Relaxed point defects in LiMnP3O9 (P212121)

Each is one defect in a periodic cell, named by the atoms that it adds and removes. Nearby atoms may have rearranged, and its site needn't be the most stable one. Unless it was free, the lattice is the bulk crystal's, which may come from another functional.

One interstitial H atom (HLi4Mn4O36P12, net moment 1 μB), relaxed in r2SCAN with the lattice free:
57
Lattice="8.4756 -0.0697 0.0159 -0.0715 8.6249 0.0396 0.0165 0.04 8.7609" pbc="T T T"
O 1.955 3.136 0.433
P 2.549 1.646 0.543
O 7.164 2.981 0.813
O 5.137 5.482 0.879
Li 7.136 5.545 1.094
O 0.756 5.234 1.209
O 3.092 6.957 1.183
O 3.915 1.918 1.349
O 1.626 0.818 1.373
Mn 1.012 7.39 1.443
P 1.602 4.097 1.673
P 3.964 5.875 1.723
O 7.327 7.55 1.664
O 3.064 4.6 2.075
O 5.405 0.266 2.349
P 4.475 1.498 2.783
O 1.073 3.261 2.795
P 6.794 8.381 2.791
Mn 7.39 3.037 2.965
O 6.794 5.101 3.083
O 7.696 0.9 3.217
O 4.504 6.223 3.17
O 5.328 2.599 3.326
Li 1.28 1.157 3.366
O 3.346 1.041 3.641
O 1.16 7.476 3.601
P 5.892 5.924 3.948
O 6.469 7.419 4.035
O 2.165 5.51 4.767
P 1.546 6.989 4.951
O 7.608 3.149 5.117
O 5.565 5.443 5.312
O 1.136 1.689 5.39
Li 5.58 3.167 5.378
O 3.459 3.457 5.577
Mn 3.175 1.253 5.784
O 0.222 6.628 5.788
O 2.463 7.829 5.773
O 5.294 0.962 5.978
P 0.256 2.751 5.958
P 2.563 4.57 6.003
O 1.148 3.992 6.444
O 7.201 8.223 6.734
P 5.817 0.109 7.097
O 3.049 5.483 7.094
P 8.115 7.001 7.226
O 6.047 3.423 7.316
O 8.208 2.196 7.403
Mn 5.116 5.246 7.581
O 4.902 7.61 7.62
Li 2.865 7.45 7.713
O 7.247 5.929 7.792
O 2.914 1.224 7.936
O 0.769 7.556 8.061
P 6.863 2.539 8.207
H 4.243 4.091 8.202
O 6.186 1.096 8.326
